Relaxed structures: Fm-3m PbTe(110) on P-4m2 CdZnTe2(100) [zincblende (110)]

1 cell of PbTe(110) on 1 of CdZnTe2(100), with [1-10] along [010]; the film is strained by −1.9% and −3.7% in the plane and +3.0% along its normal. The learned potential PET-MAD placed the film on the substrate, for up to three pairs of terminations. DFT then relaxed up to 6 Å on each side of the interface, with the rest of the substrate held and the rest of the film rigid, and the same atoms of each slab alone.

The interface (5 Cd, 10 Pb, 20 Te and 5 Zn atoms), relaxed in r2SCAN+rVV10:
40
Lattice="4.4305 0 0 0 6.3806 0 0 0 57.6" pbc="T T F"
Te 4.429 1.645 6.791
Zn 2.212 2.778 7.58
Cd 0.002 0.088 9.135
Te 2.215 4.718 9.304
Te 0 1.727 11.459
Zn 2.215 3.19 11.459
Cd 0 0 13.675
Te 2.215 4.653 13.675
Te 0 1.727 15.89
Zn 2.215 3.19 15.89
Cd 0 0 18.105
Te 2.215 4.653 18.105
Te 0 1.727 20.32
Zn 2.215 3.19 20.32
Te 2.217 4.664 22.52
Cd 0.002 6.379 22.535
Te 0.001 1.761 24.719
Zn 2.216 3.223 24.75
Cd 0.001 0.005 26.852
Te 2.216 4.596 26.975
Te 0.002 1.021 29.515
Pb 0.001 4.111 29.569
Pb 2.217 0.93 31.78
Te 2.216 4.157 31.807
Te 0.002 0.974 34.207
Pb 0.002 4.165 34.207
Pb 2.217 0.974 36.576
Te 2.217 4.165 36.576
Te 0.002 0.974 38.945
Pb 0.002 4.165 38.945
Pb 2.217 0.974 41.314
Te 2.217 4.165 41.314
Te 0.002 0.974 43.683
Pb 0.002 4.165 43.683
Pb 2.217 0.974 46.052
Te 2.217 4.165 46.052
Te 4.428 0.963 48.535
Pb 0.006 4.159 48.658
Pb 2.214 0.982 50.661
Te 2.217 4.155 50.819

The strained slab of Fm-3m PbTe(110) alone (10 Pb and 10 Te atoms), relaxed in r2SCAN+rVV10:
20
Lattice="4.4305 0 0 0 6.3806 0 0 0 34.56" pbc="T T F"
Te 0 0.964 6.573
Pb 0 4.168 6.799
Pb 2.216 0.968 8.753
Te 2.215 4.156 8.906
Te 0 0.974 11.358
Pb 0 4.164 11.358
Pb 2.216 0.974 13.727
Te 2.216 4.164 13.727
Te 0 0.974 16.096
Pb 0 4.164 16.096
Pb 2.216 0.974 18.464
Te 2.216 4.164 18.464
Te 0 0.974 20.833
Pb 0 4.164 20.833
Pb 2.216 0.974 23.202
Te 2.216 4.164 23.202
Te 4.427 0.963 25.685
Pb 0.005 4.158 25.808
Pb 2.213 0.981 27.811
Te 2.216 4.154 27.97

The interface (5 Cd, 10 Pb, 20 Te and 5 Zn atoms), relaxed in r2SCAN+rVV10:
40
Lattice="4.4305 0 0 0 6.3806 0 0 0 57.6" pbc="T T F"
Te 2.211 4.465 6.911
Cd 4.427 5.92 7.63
Zn 2.213 3.23 9.216
Te 4.428 1.747 9.276
Cd 0 0 11.48
Te 2.215 4.653 11.48
Te 0 1.727 13.695
Zn 2.215 3.19 13.695
Cd 0 0 15.91
Te 2.215 4.653 15.91
Te 0 1.727 18.126
Zn 2.215 3.19 18.126
Cd 0 0 20.341
Te 2.215 4.653 20.341
Zn 2.208 3.173 22.536
Te 4.424 1.719 22.562
Te 2.209 4.695 24.706
Cd 4.425 0.025 24.816
Zn 2.203 3.247 26.873
Te 4.419 1.707 27.036
Te 2.203 4.363 29.307
Pb 2.202 1.086 29.497
Pb 4.418 4.266 31.616
Te 4.418 1.119 31.718
Pb 2.203 1.129 34.077
Te 2.203 4.319 34.077
Te 4.418 1.129 36.446
Pb 4.418 4.319 36.446
Pb 2.203 1.129 38.815
Te 2.203 4.319 38.815
Te 4.418 1.129 41.184
Pb 4.418 4.319 41.184
Pb 2.203 1.129 43.553
Te 2.203 4.319 43.553
Te 4.418 1.129 45.922
Pb 4.418 4.319 45.922
Te 2.199 4.308 48.405
Pb 2.207 1.122 48.528
Pb 4.415 4.326 50.531
Te 4.418 1.118 50.689
